Relaxed structures from a DFT study of an O vacancy near the interface of SiO2 on Si0.75Ge0.25(001) strained to Si

They can include metastable forms and reference structures, such as a clean host or a free molecule. Learned potentials proposed many of the starting structures, and made any amorphous part.

A reaction's end (Ge20H8O68Si113), relaxed in r2SCAN:
209
Lattice="10.8886 0 0 0 10.8886 0 0.5327 0.1803 30.2467" pbc="T T T"
O 2.826 8.199 0.149
O 8.341 2.709 0.247
Si 4.412 4.123 0.626
Si 1.667 7.105 0.593
Si 3.946 9.322 0.628
Si 1.293 1.289 0.709
Si 9.158 9.108 0.748
Si 7.26 1.566 0.757
Si 9.453 3.784 0.833
Si 7.468 7.382 0.763
Si 2.826 5.419 1.845
Si 5.594 8.208 1.943
Si 2.835 0.041 1.97
Si 5.694 2.775 2.045
Si 8.335 5.527 1.971
Si 0.111 8.207 1.969
Si 8.304 10.854 2.094
Si 0.062 2.617 2.177
Si 4.229 1.407 3.323
Si 1.519 4.075 3.322
Si 4.22 6.778 3.26
Si 1.485 9.555 3.349
Si 7.013 4.151 3.398
Si 9.717 6.808 3.38
Si 6.868 9.554 3.41
Si 9.629 1.282 3.518
Si 2.896 2.764 4.715
Ge 5.551 5.449 4.747
Si 2.889 8.174 4.659
Si 8.315 8.192 4.715
Si 8.329 2.759 4.782
Ge 0.16 5.415 4.765
Ge 0.14 10.826 4.845
Ge 5.526 10.916 4.79
Ge 1.558 6.835 6.138
Ge 6.964 6.842 6.15
Si 4.176 9.503 6.144
Ge 1.539 1.398 6.156
Ge 6.951 1.411 6.181
Si 4.214 4.079 6.166
Si 9.682 4.061 6.184
Si 9.63 9.48 6.199
Si 8.326 5.433 7.527
Si 0.138 8.155 7.54
Si 5.566 8.197 7.535
Si 2.866 10.875 7.537
Si 0.148 2.73 7.566
Si 5.574 2.757 7.561
Si 2.893 5.448 7.553
Si 8.313 10.89 7.557
Si 4.208 1.378 8.882
Si 9.662 1.374 8.929
Si 1.538 4.069 8.909
Si 6.979 4.085 8.911
Si 4.231 6.833 8.923
Si 9.676 6.79 8.891
Si 1.503 9.515 8.897
Si 6.938 9.537 8.907
Si 8.321 8.163 10.23
Si 2.908 2.735 10.285
Si 8.334 2.756 10.313
Ge 5.601 5.437 10.303
Ge 11.03 5.407 10.288
Si 2.874 8.202 10.291
Ge 5.543 10.907 10.288
Ge 11.023 10.862 10.305
Ge 1.564 1.363 11.7
Ge 6.911 1.427 11.709
Si 4.242 4.071 11.707
Si 9.701 4.066 11.738
Ge 1.538 6.796 11.696
Ge 7.01 6.826 11.71
Si 9.626 9.473 11.654
Si 4.187 9.562 11.71
Si 10.967 8.114 13.033
Si 5.577 8.214 13.013
Si 8.252 10.834 12.977
Si 11.097 2.72 13.085
Si 2.936 5.43 13.09
Si 8.379 5.444 13.123
Si 5.559 2.79 13.179
Si 2.878 10.898 13.171
Si 9.64 1.285 14.249
Si 4.292 6.866 14.404
Si 1.442 9.421 14.373
Si 6.913 9.526 14.404
Si 1.627 4.047 14.469
Si 7.014 4.138 14.511
Si 9.696 6.81 14.537
Si 4.209 1.424 14.585
Si 10.909 10.768 15.62
Si 8.407 2.648 15.692
Si 2.836 8.128 15.75
Si 8.303 8.26 15.801
Ge 11.146 5.405 15.858
Ge 5.79 5.716 15.873
Ge 5.612 10.899 15.873
Si 3.108 2.968 16.048
O 1.068 0.936 16.316
Si 10.068 3.638 17.008
Si 7.27 1.196 17.125
Si 3.971 9.647 17.086
Si 9.407 9.806 17.127
Si 1.901 6.512 17.193
Si 4.375 4.513 17.252
Si 0.801 2.035 17.478
O 2.318 2.635 17.509
Ge 6.927 7.246 17.459
O 3.134 5.556 17.733
H 3.032 10.598 17.743
O 8.35 10.96 17.692
O 6.603 2.132 18.297
H 9.571 3.997 18.351
O 10.014 8.964 18.404
O 1.117 7.154 18.476
Si 5.345 8.617 18.607
O 11.181 1.234 18.789
Si 6.035 3.575 18.838
O 7.336 4.571 19.051
O 9.548 6.415 19.15
Si 10.621 7.648 19.155
Si 7.943 6.077 19.322
O 5.99 9.872 19.467
O 4.731 7.598 19.747
H 3.514 5.422 19.975
O 5.435 3.29 20.311
Si 10.822 1.25 20.362
H 3.982 5.05 20.409
O 9.223 1.147 20.674
O 11.011 8.124 20.652
O 4.614 0.841 20.866
O 0.48 2.643 20.949
O 7.703 6.378 20.916
Si 5.595 10.455 20.933
O 0.61 10.795 20.982
Si 4.572 2.389 21.334
O 3.045 2.863 21.335
Si 4.511 7.727 21.355
Si 10.86 9.431 21.593
O 6.953 10.933 21.646
O 1.494 4.996 21.651
O 2.992 7.303 21.716
O 4.832 9.273 21.747
Si 8.532 0.228 21.83
O 9.265 9.671 21.804
Si 1.599 3.37 21.851
O 5.499 6.763 22.19
Si 6.989 6.164 22.36
Si 2.288 6.098 22.539
O 5.237 2.565 22.799
O 6.952 4.593 22.774
O 0.709 9.177 22.997
O 8.78 0.908 23.268
O 3.442 5.253 23.302
O 1.284 2.92 23.366
O 7.704 6.972 23.571
Si 6.188 3.505 23.711
O 1.338 6.725 23.679
H 1.779 3.309 24.094
Si 0.636 8.088 24.183
O 7.193 2.554 24.544
O 10.002 7.743 24.509
Si 8.086 1.212 24.687
O 5.305 4.308 24.808
Si 3.909 5.109 24.835
Si 8.556 7.221 24.925
O 7.171 10.821 25.135
O 2.73 4.224 25.523
O 4.079 6.559 25.518
O 1.339 8.677 25.493
O 9.29 1.482 25.731
O 8.69 5.818 25.743
O 7.922 8.372 25.883
O 5.412 8.851 25.933
Si 6.862 9.573 26.133
H 2.854 10.609 26.109
O 0.75 2.709 26.39
Si 4.536 7.659 26.62
Si 2.143 9.45 26.66
Si 2.031 3.588 26.837
Si 10.142 2.253 26.86
O 9.349 3.627 27.22
Si 8.963 5.206 27.219
O 3.225 8.373 27.254
O 3.122 2.642 27.558
O 5.298 4.171 27.631
O 6.915 10.195 27.636
O 5.401 6.85 27.738
O 1.634 4.806 27.811
O 1.101 9.97 27.787
O 10.186 6.048 27.905
O 5.375 1.464 27.962
O 10.335 1.19 28.077
O 7.606 5.384 28.071
Si 4.574 2.841 28.235
Si 6.019 5.467 28.319
Si 6.156 0.249 28.712
Si 0.579 5.554 28.777
Si 11.021 10.786 28.793
O 9.921 9.761 29.414
O 1.378 6.755 29.508
O 5.106 10.214 29.533
H 7.719 7.329 29.574
O 7.229 0.948 29.692
O 4.428 3.138 29.823
O 10.912 4.477 29.839
O 5.753 5.39 29.924
H 2.367 2.419 29.98
O 0.955 0.379 30.094

A reaction's end (Ge20H8O68Si113), relaxed in r2SCAN:
209
Lattice="10.8886 0 0 0 10.8886 0 0.5327 0.1803 30.2467" pbc="T T T"
O 8.335 2.702 0.249
O 2.82 8.19 0.161
Si 4.395 4.113 0.636
Si 1.666 7.093 0.605
Si 3.934 9.317 0.64
Si 1.279 1.273 0.713
Si 9.142 9.098 0.735
Si 7.249 1.567 0.766
Si 9.452 3.77 0.836
Si 7.452 7.372 0.753
Si 2.814 5.408 1.857
Si 5.582 8.194 1.942
Si 2.818 0.029 1.978
Si 5.674 2.762 2.05
Si 8.32 5.515 1.959
Si 0.091 8.193 1.961
Si 8.288 10.84 2.09
Si 0.048 2.598 2.184
Si 4.212 1.392 3.325
Si 1.501 4.06 3.323
Si 4.207 6.766 3.264
Si 1.463 9.539 3.345
Si 6.996 4.141 3.392
Si 9.697 6.794 3.371
Si 6.853 9.539 3.408
Si 9.611 1.263 3.518
Si 2.872 2.744 4.712
Ge 5.532 5.43 4.747
Si 2.865 8.157 4.654
Si 8.294 8.17 4.709
Si 8.304 2.74 4.775
Ge 0.133 5.397 4.759
Ge 0.117 10.803 4.843
Ge 5.504 10.896 4.788
Ge 1.53 6.818 6.128
Ge 6.943 6.82 6.147
Si 4.15 9.483 6.139
Ge 1.516 1.375 6.151
Ge 6.925 1.393 6.175
Si 9.656 4.041 6.175
Si 4.185 4.059 6.158
Si 9.605 9.456 6.192
Si 2.858 5.426 7.538
Si 8.297 5.405 7.524
Si 10.998 8.131 7.535
Si 5.537 8.172 7.526
Si 2.838 10.851 7.533
Si 8.285 10.862 7.543
Si 5.538 2.733 7.552
Si 11.006 2.703 7.553
Si 9.63 1.345 8.912
Si 4.179 1.351 8.878
Si 1.501 4.047 8.89
Si 6.937 4.059 8.902
Si 4.196 6.806 8.905
Si 9.646 6.764 8.884
Si 1.472 9.491 8.892
Si 6.91 9.509 8.893
Si 8.285 8.134 10.22
Si 2.871 2.718 10.264
Si 8.279 2.706 10.289
Ge 5.56 5.417 10.291
Ge 10.988 5.37 10.278
Si 2.844 8.17 10.276
Ge 10.985 10.837 10.296
Ge 5.517 10.871 10.278
Si 9.586 9.445 11.643
Ge 1.523 1.354 11.675
Ge 6.883 1.371 11.718
Si 4.211 4.037 11.69
Si 9.62 4.027 11.698
Ge 1.511 6.757 11.67
Ge 6.959 6.811 11.702
Si 4.166 9.52 11.695
Si 11.002 2.685 13.037
Si 10.928 8.071 12.992
Si 5.552 8.197 13.041
Si 8.21 10.77 13.009
Si 2.913 5.402 13.07
Si 8.29 5.385 13.095
Si 2.86 10.883 13.114
Si 5.519 2.744 13.162
Si 9.592 1.245 14.26
Si 1.427 9.411 14.273
Si 1.514 4.039 14.371
Si 4.28 6.821 14.416
Si 6.934 4.091 14.527
Si 9.613 6.764 14.457
Si 6.871 9.492 14.491
Si 4.176 1.379 14.565
Si 10.893 10.684 15.562
Si 8.346 2.611 15.703
Si 2.818 8.164 15.661
Ge 11.06 5.413 15.772
Si 8.254 8.113 15.832
Si 2.958 2.931 15.883
Ge 5.725 5.626 15.963
Ge 5.58 10.924 15.971
O 1.043 0.798 16.337
Si 10.068 3.603 16.917
Si 4.027 4.54 17.116
Si 1.75 6.635 17.053
Si 4.004 9.532 17.117
Si 9.441 9.653 17.066
Si 7.367 1.117 17.227
Si 0.763 1.966 17.423
O 2.263 2.591 17.395
O 2.897 5.629 17.6
Ge 7.023 7.006 17.586
O 8.409 10.811 17.591
H 6.425 4.054 17.847
H 3.086 10.406 17.904
H 9.648 4.009 18.267
H 4.372 3.841 18.359
O 1.144 7.324 18.39
O 9.997 8.976 18.451
Si 5.434 8.483 18.612
O 7.147 1.872 18.675
O 11.159 1.227 18.774
Si 6.822 3.41 19.095
Si 10.728 7.752 19.216
O 9.749 6.464 19.356
O 6.032 9.818 19.398
O 8.018 4.379 19.647
Si 8.204 6.004 19.56
O 4.808 7.524 19.796
O 5.702 3.362 20.253
Si 10.913 1.329 20.364
O 4.762 0.925 20.747
O 9.331 1.255 20.749
O 11.219 8.266 20.665
O 0.647 2.734 20.827
Si 5.678 10.486 20.839
O 7.779 6.538 21.044
O 0.734 10.918 21.041
O 3.243 3.032 21.11
Si 4.743 2.479 21.213
Si 4.575 7.78 21.383
O 7.053 10.928 21.545
O 1.619 5.066 21.574
Si 10.995 9.542 21.629
Si 1.793 3.442 21.709
O 3.054 7.372 21.737
O 4.877 9.35 21.687
Si 8.61 0.266 21.824
O 9.388 9.736 21.784
O 5.543 6.856 22.285
Si 2.337 6.159 22.527
Si 7.032 6.261 22.46
O 5.312 2.633 22.724
O 7.001 4.68 22.84
O 0.781 9.264 23.06
O 1.555 2.896 23.208
O 8.772 0.902 23.292
O 3.47 5.315 23.318
O 1.326 6.76 23.627
Si 6.217 3.548 23.707
O 7.722 7.064 23.68
H 1.989 3.302 23.966
Si 0.684 8.127 24.199
O 7.197 2.574 24.543
O 10.05 7.809 24.555
Si 8.073 1.221 24.702
O 5.301 4.304 24.811
Si 3.917 5.126 24.849
Si 8.614 7.285 25.006
O 7.154 10.837 25.156
O 2.727 4.228 25.502
O 1.429 8.646 25.514
O 4.083 6.556 25.57
O 9.272 1.487 25.752
O 8.74 5.863 25.789
O 5.456 8.826 25.936
O 7.994 8.43 25.975
H 2.874 10.629 26.145
Si 6.878 9.591 26.166
O 0.747 2.697 26.351
Si 4.566 7.662 26.653
Si 2.183 9.456 26.689
Si 2.016 3.588 26.807
Si 10.149 2.254 26.862
O 9.379 3.638 27.232
Si 8.976 5.213 27.254
O 3.279 8.404 27.301
O 3.103 2.651 27.546
O 5.278 4.181 27.64
O 6.896 10.216 27.663
O 1.599 4.803 27.777
O 5.429 6.856 27.771
O 1.107 9.957 27.794
O 5.347 1.473 27.973
O 10.17 6.06 27.976
O 10.357 1.192 28.077
O 7.603 5.351 28.083
Si 4.547 2.851 28.237
Si 6.021 5.458 28.339
Si 6.129 0.265 28.73
Si 0.584 5.538 28.794
Si 11.021 10.776 28.794
O 9.909 9.756 29.403
O 1.405 6.729 29.511
H 7.696 7.324 29.566
O 5.083 10.226 29.551
O 7.206 0.965 29.701
O 4.391 3.147 29.824
O 10.941 4.449 29.856
O 5.755 5.374 29.943
H 2.346 2.397 29.976
O 0.944 0.354 30.107

A reaction's end (Ge20H6O68Si113), relaxed in r2SCAN:
207
Lattice="10.8886 0 0 0 10.8886 0 0.5327 0.1803 30.2467" pbc="T T T"
O 2.836 8.193 0.155
O 8.349 2.703 0.25
Si 4.42 4.116 0.626
Si 1.677 7.097 0.599
Si 3.957 9.315 0.633
Si 1.303 1.28 0.707
Si 7.269 1.559 0.759
Si 9.461 3.777 0.837
Si 7.478 7.376 0.768
Si 9.168 9.103 0.751
Si 2.835 5.411 1.849
Si 5.604 8.201 1.949
Si 2.844 0.035 1.974
Si 5.701 2.769 2.047
Si 8.344 5.521 1.976
Si 0.12 8.2 1.974
Si 8.312 10.848 2.098
Si 0.069 2.606 2.179
Si 4.237 1.402 3.327
Si 1.526 4.066 3.325
Si 4.228 6.77 3.266
Si 7.02 4.145 3.402
Si 9.726 6.803 3.385
Si 1.494 9.549 3.354
Si 6.877 9.548 3.416
Si 9.636 1.275 3.524
Si 2.903 2.758 4.721
Si 2.897 8.168 4.665
Si 8.324 8.186 4.721
Si 8.335 2.753 4.788
Ge 0.168 5.408 4.77
Ge 5.559 5.443 4.754
Ge 5.534 10.911 4.796
Ge 0.148 10.819 4.851
Ge 1.566 6.829 6.145
Ge 1.547 1.392 6.163
Ge 6.958 1.406 6.188
Si 4.221 4.074 6.173
Si 9.689 4.056 6.19
Ge 6.972 6.837 6.156
Si 4.183 9.497 6.151
Si 9.637 9.475 6.206
Si 8.333 5.428 7.534
Si 0.146 8.15 7.548
Si 5.574 8.192 7.542
Si 2.874 10.87 7.545
Si 0.156 2.724 7.573
Si 5.581 2.752 7.57
Si 2.901 5.442 7.561
Si 8.321 10.885 7.565
Si 4.214 1.374 8.89
Si 9.669 1.37 8.938
Si 1.544 4.064 8.917
Si 6.986 4.082 8.92
Si 4.239 6.829 8.932
Si 9.683 6.786 8.9
Si 1.51 9.51 8.906
Si 6.944 9.532 8.916
Si 8.328 8.159 10.24
Si 2.912 2.729 10.296
Si 8.341 2.753 10.322
Ge 5.609 5.433 10.314
Ge 11.037 5.402 10.297
Si 2.882 8.198 10.3
Ge 5.55 10.904 10.296
Ge 11.03 10.858 10.316
Ge 1.567 1.359 11.715
Ge 6.917 1.423 11.717
Si 4.248 4.065 11.716
Si 9.707 4.063 11.749
Ge 1.546 6.791 11.702
Ge 7.017 6.824 11.722
Si 9.632 9.47 11.665
Si 4.191 9.562 11.72
Si 10.976 8.11 13.04
Si 5.584 8.216 13.022
Si 8.257 10.833 12.989
Si 11.099 2.717 13.1
Si 2.941 5.426 13.098
Si 8.386 5.441 13.138
Si 5.564 2.783 13.188
Si 2.882 10.894 13.187
Si 9.638 1.284 14.268
Si 4.296 6.866 14.407
Si 1.444 9.413 14.388
Si 6.917 9.529 14.417
Si 1.632 4.046 14.481
Si 7.016 4.134 14.521
Si 9.711 6.809 14.549
Si 4.214 1.423 14.6
Si 10.912 10.765 15.635
Si 8.403 2.647 15.714
Si 2.84 8.116 15.762
Si 8.319 8.265 15.803
Ge 11.159 5.403 15.879
Ge 5.791 5.715 15.873
Ge 5.613 10.897 15.895
Si 3.113 2.972 16.061
O 1.079 0.933 16.319
Si 10.073 3.635 17.02
Si 3.977 9.628 17.101
Si 9.408 9.813 17.145
Si 7.263 1.201 17.156
Si 1.918 6.503 17.223
Si 4.377 4.523 17.263
Ge 6.951 7.233 17.448
Si 0.807 2.029 17.482
O 2.322 2.633 17.52
O 8.349 10.965 17.71
O 3.147 5.554 17.79
H 3.041 10.57 17.776
O 6.592 2.135 18.336
H 9.585 3.991 18.368
O 10.008 8.966 18.424
O 1.122 7.169 18.484
Si 5.37 8.586 18.598
O 11.181 1.22 18.788
Si 6.026 3.596 18.838
O 7.341 4.57 19.062
O 9.559 6.411 19.159
Si 10.625 7.65 19.166
Si 7.952 6.075 19.325
O 6.008 9.852 19.452
O 4.795 7.539 19.74
O 5.35 3.387 20.292
Si 10.815 1.24 20.359
O 9.216 1.125 20.668
O 11.02 8.121 20.664
O 4.665 0.874 20.812
O 0.461 2.64 20.941
O 7.708 6.385 20.917
Si 5.601 10.456 20.905
O 0.612 10.794 20.989
Si 4.57 2.41 21.315
Si 4.535 7.718 21.336
O 3.026 2.814 21.361
O 1.535 4.984 21.593
Si 10.869 9.429 21.603
O 6.955 10.896 21.649
O 3.02 7.257 21.655
O 4.797 9.283 21.699
Si 8.531 0.211 21.832
Si 1.586 3.363 21.839
O 9.274 9.66 21.821
O 5.522 6.795 22.218
Si 7.006 6.175 22.367
Si 2.307 6.08 22.503
O 5.263 2.57 22.77
O 6.963 4.604 22.778
O 0.724 9.179 23.005
O 8.777 0.908 23.262
O 3.451 5.242 23.29
O 1.235 2.966 23.362
O 1.35 6.716 23.632
O 7.737 6.975 23.574
Si 6.197 3.506 23.702
H 1.749 3.337 24.086
Si 0.663 8.072 24.174
O 7.196 2.554 24.54
O 10.037 7.724 24.526
Si 8.09 1.212 24.685
O 5.304 4.296 24.801
Si 3.912 5.105 24.825
Si 8.582 7.218 24.933
O 7.179 10.821 25.138
O 2.73 4.227 25.519
O 4.088 6.554 25.51
O 1.388 8.642 25.481
O 9.299 1.482 25.724
O 8.698 5.814 25.751
O 7.95 8.377 25.883
O 5.434 8.837 25.926
Si 6.878 9.568 26.134
H 2.862 10.6 26.113
O 0.763 2.702 26.388
Si 4.555 7.648 26.615
Si 2.162 9.432 26.658
Si 2.042 3.583 26.834
Si 10.154 2.245 26.856
O 9.364 3.619 27.223
Si 8.977 5.198 27.224
O 3.251 8.366 27.26
O 3.137 2.638 27.549
O 5.318 4.159 27.63
O 6.925 10.185 27.639
O 5.421 6.836 27.729
O 1.646 4.795 27.816
O 1.102 9.943 27.774
O 10.2 6.041 27.908
O 5.383 1.453 27.964
O 10.348 1.175 28.067
O 7.623 5.372 28.082
Si 4.587 2.833 28.232
Si 6.035 5.455 28.319
Si 6.166 0.24 28.715
Si 0.592 5.545 28.782
Si 11.035 10.771 28.785
O 9.934 9.755 29.418
O 1.392 6.747 29.511
O 5.118 10.205 29.54
H 7.728 7.323 29.58
O 7.239 0.941 29.694
O 4.437 3.132 29.82
O 10.922 4.471 29.845
O 5.76 5.384 29.923
H 2.377 2.421 29.989
O 0.982 0.368 30.077

A reaction's end (Ge20H8O68Si113), relaxed in HSE06:
209
Lattice="10.8886 0 0 0 10.8886 0 0.5327 0.1803 30.2467" pbc="T T T"
O 2.833 8.191 0.176
O 8.337 2.71 0.277
Si 4.422 4.128 0.636
Si 1.675 7.096 0.613
Si 1.299 1.278 0.721
Si 3.951 9.315 0.65
Si 7.26 1.564 0.775
Si 7.48 7.38 0.791
Si 9.169 9.111 0.766
Si 9.452 3.78 0.856
Si 2.839 5.42 1.862
Si 2.83 0.027 1.988
Si 8.338 5.523 1.995
Si 0.116 8.199 1.983
Si 5.601 8.203 1.96
Si 5.691 2.771 2.056
Si 8.307 10.852 2.108
Si 0.067 2.608 2.186
Si 4.226 1.403 3.33
Si 1.526 4.068 3.327
Si 4.225 6.776 3.275
Si 7.012 4.145 3.409
Si 9.72 6.806 3.393
Si 1.487 9.544 3.364
Si 6.873 9.55 3.42
Si 9.631 1.279 3.528
Si 2.898 2.76 4.721
Si 2.893 8.169 4.669
Si 8.318 8.189 4.721
Si 8.33 2.756 4.788
Ge 0.166 5.408 4.769
Ge 5.552 5.444 4.758
Ge 5.526 10.913 4.794
Ge 0.14 10.82 4.853
Ge 1.561 6.828 6.145
Si 4.177 9.499 6.149
Ge 1.54 1.394 6.161
Ge 6.952 1.407 6.184
Si 4.213 4.074 6.172
Si 9.684 4.057 6.186
Ge 6.967 6.839 6.155
Si 9.628 9.475 6.205
Si 8.329 5.428 7.527
Si 0.138 8.151 7.54
Si 5.565 8.195 7.537
Si 2.868 10.87 7.539
Si 0.147 2.726 7.567
Si 5.574 2.753 7.562
Si 2.894 5.442 7.557
Si 8.313 10.886 7.559
Si 4.208 1.376 8.879
Si 9.66 1.372 8.926
Si 1.537 4.064 8.906
Si 6.981 4.08 8.907
Si 4.229 6.831 8.921
Si 9.675 6.787 8.888
Si 1.503 9.509 8.892
Si 6.938 9.533 8.905
Si 8.32 8.159 10.223
Si 2.907 2.731 10.278
Si 8.332 2.753 10.307
Ge 5.601 5.434 10.294
Ge 11.03 5.405 10.283
Si 2.872 8.198 10.285
Ge 5.543 10.905 10.284
Ge 11.021 10.858 10.296
Si 9.623 9.47 11.644
Ge 1.562 1.359 11.69
Ge 6.909 1.425 11.706
Si 4.24 4.067 11.696
Si 9.697 4.064 11.728
Ge 1.536 6.794 11.692
Ge 7.007 6.824 11.701
Si 4.18 9.56 11.7
Si 10.962 8.116 13.023
Si 5.569 8.211 12.998
Si 8.252 10.827 12.967
Si 11.092 2.718 13.068
Si 2.937 5.425 13.077
Si 8.374 5.44 13.109
Si 5.552 2.788 13.169
Si 2.874 10.893 13.161
Si 9.64 1.283 14.233
Si 1.623 4.042 14.447
Si 4.287 6.864 14.39
Si 1.438 9.422 14.363
Si 6.904 9.521 14.385
Si 7.006 4.138 14.495
Si 9.685 6.811 14.518
Si 4.2 1.421 14.57
Si 10.901 10.767 15.607
Si 8.402 2.646 15.663
Si 2.832 8.125 15.734
Ge 11.14 5.404 15.824
Si 8.283 8.251 15.782
Ge 5.785 5.716 15.86
Ge 5.605 10.893 15.854
Si 3.094 2.964 16.026
O 1.051 0.917 16.332
Si 10.06 3.64 16.97
Si 7.265 1.197 17.097
Si 3.968 9.64 17.073
Si 9.389 9.8 17.095
Si 4.361 4.509 17.229
Si 1.891 6.507 17.167
Si 0.789 2.041 17.466
O 2.306 2.636 17.483
Ge 6.917 7.243 17.455
O 3.122 5.551 17.702
H 3.028 10.592 17.72
O 8.342 10.959 17.658
O 6.597 2.143 18.258
H 9.555 4.015 18.305
O 1.098 7.147 18.443
O 9.999 8.95 18.361
Si 5.335 8.618 18.606
O 11.164 1.282 18.796
Si 6.024 3.573 18.815
O 7.32 4.571 19.038
O 9.538 6.416 19.143
Si 10.61 7.649 19.126
Si 7.938 6.068 19.319
O 5.969 9.879 19.46
O 4.731 7.605 19.752
H 3.502 5.436 19.932
O 5.417 3.277 20.28
Si 10.819 1.276 20.368
H 3.947 5.033 20.364
O 11.008 8.147 20.611
O 9.225 1.176 20.695
O 4.605 0.839 20.873
O 7.709 6.357 20.914
Si 5.59 10.458 20.928
O 0.486 2.656 20.968
O 0.606 10.81 20.961
Si 4.571 2.388 21.325
O 3.049 2.87 21.348
Si 4.524 7.731 21.36
Si 10.855 9.445 21.561
O 6.955 10.939 21.622
O 1.503 5.001 21.677
O 3.011 7.299 21.724
Si 8.528 0.235 21.826
O 4.84 9.276 21.751
O 9.263 9.683 21.773
Si 1.607 3.376 21.868
O 5.524 6.78 22.193
Si 7.006 6.167 22.365
Si 2.296 6.109 22.555
O 5.253 2.572 22.779
O 6.952 4.603 22.794
O 0.697 9.183 22.965
O 8.764 0.882 23.278
O 3.441 5.268 23.326
O 1.297 2.919 23.379
O 7.739 6.971 23.567
Si 6.186 3.503 23.709
O 1.341 6.752 23.678
H 1.782 3.314 24.108
Si 0.642 8.119 24.169
O 7.189 2.549 24.535
O 10.017 7.776 24.528
Si 8.08 1.21 24.694
O 5.291 4.282 24.811
Si 3.91 5.104 24.852
Si 8.574 7.237 24.929
O 7.164 10.831 25.164
O 2.723 4.233 25.542
O 4.104 6.547 25.535
O 1.364 8.736 25.454
O 9.289 1.496 25.725
O 8.719 5.841 25.753
O 7.92 8.383 25.876
O 5.414 8.847 25.961
Si 6.859 9.576 26.151
H 2.88 10.63 26.155
O 0.755 2.704 26.405
Si 4.536 7.652 26.637
Si 2.149 9.463 26.659
Si 10.142 2.254 26.86
Si 2.031 3.587 26.851
O 9.356 3.634 27.216
Si 8.974 5.213 27.223
O 3.212 8.362 27.243
O 3.13 2.65 27.568
O 5.316 4.164 27.647
O 6.908 10.195 27.655
O 1.625 4.793 27.833
O 5.388 6.843 27.762
O 1.089 9.962 27.778
O 10.191 6.044 27.929
O 5.368 1.462 27.996
O 10.326 1.179 28.066
O 7.609 5.396 28.06
Si 4.578 2.845 28.251
Si 6.027 5.465 28.329
Si 6.155 0.247 28.736
Si 0.58 5.545 28.8
Si 11.022 10.784 28.789
O 9.935 9.764 29.436
O 1.389 6.736 29.533
H 7.737 7.317 29.605
O 5.115 10.212 29.565
O 7.228 0.948 29.712
O 4.42 3.158 29.832
O 10.907 4.48 29.866
O 5.774 5.383 29.934
H 2.406 2.412 30.021
O 0.969 0.393 30.073
